Relaxed surfaces of CuFe3Mn4As4 (P-42m)

Miller indices refer to the conventional cell with roughly a = 5.3 Å, c = 6.4 Å. A slab's termination, or an adsorbate's site, needn't be the most stable one. Unless it was free, the lattice is the bulk crystal's, which may come from another functional.

A (001) slab with OH added as an adsorbate (As16Cu4Fe12HMn16O, net moment 28.5 μB), relaxed in RPBE with the first 24 atoms held:
50
Lattice="-5.1492 5.2594 0 -5.3719 -5.2594 0 0 0 24.9625" pbc="T T F"
Mn -4.019 -3.935 6.065
Mn -6.613 -1.325 6.065
Mn -1.353 -1.325 6.065
Mn -3.908 1.325 6.065
As -3.972 -1.316 6.159
As -6.549 1.316 6.159
As -1.289 1.316 6.159
As -3.86 3.943 6.159
Fe -5.316 -2.63 8.025
Fe -2.686 -2.63 8.023
Fe -7.891 0 8.025
Fe -2.63 0 8.025
Fe -5.205 2.63 8.025
Fe -2.575 2.63 8.023
Cu -5.261 0 8.06
Cu 0 0 8.06
As -3.991 -3.908 9.726
As -6.641 -1.352 9.726
As -1.381 -1.352 9.726
As -3.88 1.352 9.726
Mn -3.991 -1.297 10.232
Mn -6.53 1.297 10.232
Mn -1.27 1.297 10.232
Mn -3.879 3.962 10.232
Mn -6.587 -1.308 12.233
Mn -9.179 1.31 12.232
Mn -3.931 1.293 12.233
Mn -6.492 3.94 12.231
As -3.958 -1.336 12.713
As -6.557 1.317 12.712
As -1.304 1.328 12.705
As -3.844 3.924 12.692
Cu -5.151 5.254 14.331
Fe -5.298 -2.634 14.4
Fe -2.693 -2.628 14.427
Fe -7.894 0 14.359
Cu -5.243 -0.028 14.411
Fe -2.634 -0.023 14.397
Fe -5.207 2.624 14.354
Fe -2.577 2.631 14.379
As -6.664 -1.355 16.205
As -9.152 1.328 16.233
As -3.883 1.37 16.196
As -6.5 3.913 16.217
Mn -6.522 1.286 16.328
Mn -1.266 1.284 16.324
Mn -3.891 3.971 16.315
Mn -3.979 -1.312 16.671
O -4.043 -1.133 18.53
H -3.96 -1.937 19.065

A (001) slab with CO2H added as an adsorbate (As16CCu4Fe12HMn16O2, net moment 28.3 μB), relaxed in RPBE with the first 24 atoms held:
52
Lattice="-5.1492 5.2594 0 -5.3719 -5.2594 0 0 0 24.9625" pbc="T T F"
Mn -4.019 -3.935 6.065
Mn -6.613 -1.325 6.065
Mn -1.353 -1.325 6.065
Mn -3.908 1.325 6.065
As -3.972 -1.316 6.159
As -6.549 1.316 6.159
As -1.289 1.316 6.159
As -3.86 3.943 6.159
Fe -5.316 -2.63 8.025
Fe -2.686 -2.63 8.023
Fe -7.891 0 8.025
Fe -2.63 0 8.025
Fe -5.205 2.63 8.025
Fe -2.575 2.63 8.023
Cu -5.261 0 8.06
Cu 0 0 8.06
As -3.991 -3.908 9.726
As -6.641 -1.352 9.726
As -1.381 -1.352 9.726
As -3.88 1.352 9.726
Mn -3.991 -1.297 10.232
Mn -6.53 1.297 10.232
Mn -1.27 1.297 10.232
Mn -3.879 3.962 10.232
Mn -6.593 -1.337 12.238
Mn -9.171 1.293 12.235
Mn -3.893 1.306 12.238
Mn -6.468 3.94 12.235
As -6.659 -3.942 12.72
As -9.201 -1.346 12.718
As -3.95 -1.336 12.687
As -6.535 1.305 12.689
Cu -5.241 -0.017 14.32
Fe -7.818 2.616 14.294
Fe -5.357 -2.609 14.371
Fe -7.836 -0.08 14.367
Cu -10.503 -0.015 14.425
Fe -2.647 0.044 14.371
Fe -5.123 2.576 14.367
Fe -7.93 -2.644 14.505
As -9.054 1.386 16.059
As -6.563 3.825 16.059
As -6.635 -1.358 16.305
Mn -4.002 -1.282 16.285
Mn -6.48 1.249 16.28
As -3.87 1.349 16.305
Mn -6.567 -4.035 16.602
Mn -9.309 -1.235 16.593
O -5.842 -4.775 18.432
C -10.106 -0.419 18.417
H -3.693 3.753 19.576
O -4.371 4.446 19.672
